Relaxed crystal structures

RhBe5 (F-43m), relaxed in r2SCAN:
{"group": "F-43m", "cell": {"a": 5.928}, "sites": [["Rh", "4a", 0, 0, 0], ["Be", "4c", 0.25, 0.25, 0.25], ["Be", "16e", 0.625, 0.625, 0.625]]}

Rh3Be4 (R-3), relaxed in r2SCAN:
{"group": "R-3", "cell": {"a": 10.312, "c": 4.665}, "sites": [["Rh", "18f", 0.0435, 0.2224, 0.1978], ["Be", "18f", 0.2569, 0.2049, 0.3095], ["Be", "3a", 0, 0, 0], ["Be", "3b", 0, 0, 0.5]]}

RhBe2 (P-62m), relaxed in r2SCAN:
{"group": "P-62m", "cell": {"a": 6.317, "c": 2.723}, "sites": [["Rh", "2c", "1/3", "2/3", 0], ["Rh", "1b", 0, 0, 0.5], ["Be", "3f", 0.2909, 0, 0], ["Be", "3g", 0.6189, 0, 0.5]]}

RuBe2 (P-62m), relaxed in r2SCAN:
{"group": "P-62m", "cell": {"a": 6.698, "c": 2.439}, "sites": [["Ru", "2c", "1/3", "2/3", 0], ["Ru", "1b", 0, 0, 0.5], ["Be", "3f", 0.3088, 0, 0], ["Be", "3g", 0.6388, 0, 0.5]]}

Rh2Be3 (I4/mmm), relaxed in r2SCAN:
{"group": "I4/mmm", "cell": {"a": 2.801, "c": 12.886}, "sites": [["Rh", "4e", 0, 0, 0.3908], ["Be", "2a", 0, 0, 0], ["Be", "4e", 0, 0, 0.2037]]}

Rh4Be5 (P-31m), relaxed in r2SCAN:
{"group": "P-31m", "cell": {"a": 6.737, "c": 4.744}, "sites": [["Rh", "6k", 0.3176, 0, 0.1811], ["Rh", "2d", "1/3", "2/3", 0.5], ["Be", "6k", 0.3449, 0, 0.677], ["Be", "2c", "1/3", "2/3", 0], ["Be", "1a", 0, 0, 0], ["Be", "1b", 0, 0, 0.5]]}

RhBe (P213), relaxed in r2SCAN:
{"group": "P2_13", "cell": {"a": 4.449}, "sites": [["Rh", "4a", 0.1458, 0.1458, 0.1458], ["Be", "4a", 0.8482, 0.8482, 0.8482]]}

Rh3Be4 (C2/m), relaxed in r2SCAN:
{"group": "C2/m", "cell": {"a": 11.707, "b": 3.861, "c": 8.186, "beta": 129.08}, "sites": [["Rh", "4i", 0.4404, 0, 0.7535], ["Rh", "4i", 0.8599, 0, 0.4407], ["Rh", "4i", 0.2796, 0, 0.1428], ["Be", "2a", 0, 0, 0], ["Be", "2d", 0, 0.5, 0.5], ["Be", "4i", 0.0768, 0, 0.7843], ["Be", "4i", 0.7776, 0, 0.6291], ["Be", "4i", 0.6598, 0, 0.083]]}

Rh3Be4 (C2/m), relaxed in r2SCAN:
{"group": "C2/m", "cell": {"a": 16.054, "b": 3.863, "c": 4.7, "beta": 100.27}, "sites": [["Rh", "4i", 0.5619, 0, 0.7583], ["Rh", "4i", 0.1368, 0, 0.4366], ["Rh", "4i", 0.7144, 0, 0.156], ["Be", "2a", 0, 0, 0], ["Be", "2c", 0, 0, 0.5], ["Be", "4i", 0.5785, 0, 0.2565], ["Be", "4i", 0.1463, 0, 0.9403], ["Be", "4i", 0.7103, 0, 0.6564]]}
